Relaxed structures from a DFT study of gaseous Sc(OMe)2; name: dimethoxoscandium

They can include metastable forms and fragments. An ion may have rearranged or come apart. Learned potentials proposed many of the starting structures.

The neutral form of Sc(OMe)2 (2 C, 6 H, 2 O and 1 Sc atoms, doublet), relaxed in ωB97X-D3(BJ):
11
pbc="F F F"
Sc -0.921 -0.832 -0.836
C 0.638 1.709 -2.08
O -0.106 0.588 -1.706
H -0.016 2.578 -2.214
H 1.16 1.525 -3.026
H 1.386 1.956 -1.318
C -0.416 -1.509 2.281
O -0.75 -1.363 0.933
H -1.307 -1.407 2.911
H 0.021 -2.497 2.464
H 0.311 -0.749 2.59

The cation of Sc(OMe)2 (2 C, 6 H, 2 O and 1 Sc atoms, charge +1, singlet), relaxed in ωB97X-D3(BJ):
11
pbc="F F F"
Sc -1.056 -0.882 -0.905
C 0.629 1.627 -1.934
O -0.191 0.5 -1.645
H -0.007 2.466 -2.219
H 1.297 1.378 -2.76
H 1.215 1.89 -1.052
C -0.356 -1.399 2.168
O -0.779 -1.309 0.812
H -1.226 -1.306 2.819
H 0.119 -2.367 2.33
H 0.354 -0.599 2.385

The anion of Sc(OMe)2 (2 C, 6 H, 2 O and 1 Sc atoms, charge -1, singlet), relaxed in ωB97X-D3(BJ):
11
pbc="F F F"
Sc -0.379 -1.391 -0.331
C 2.671 -0.677 0.541
O 1.428 -1.133 0.155
H 3.008 -1.168 1.468
H 2.669 0.41 0.727
H 3.43 -0.877 -0.231
C -2.584 0.995 -0.466
O -1.767 -0.116 -0.452
H -2.01 1.926 -0.331
H -3.13 1.08 -1.419
H -3.335 0.952 0.339
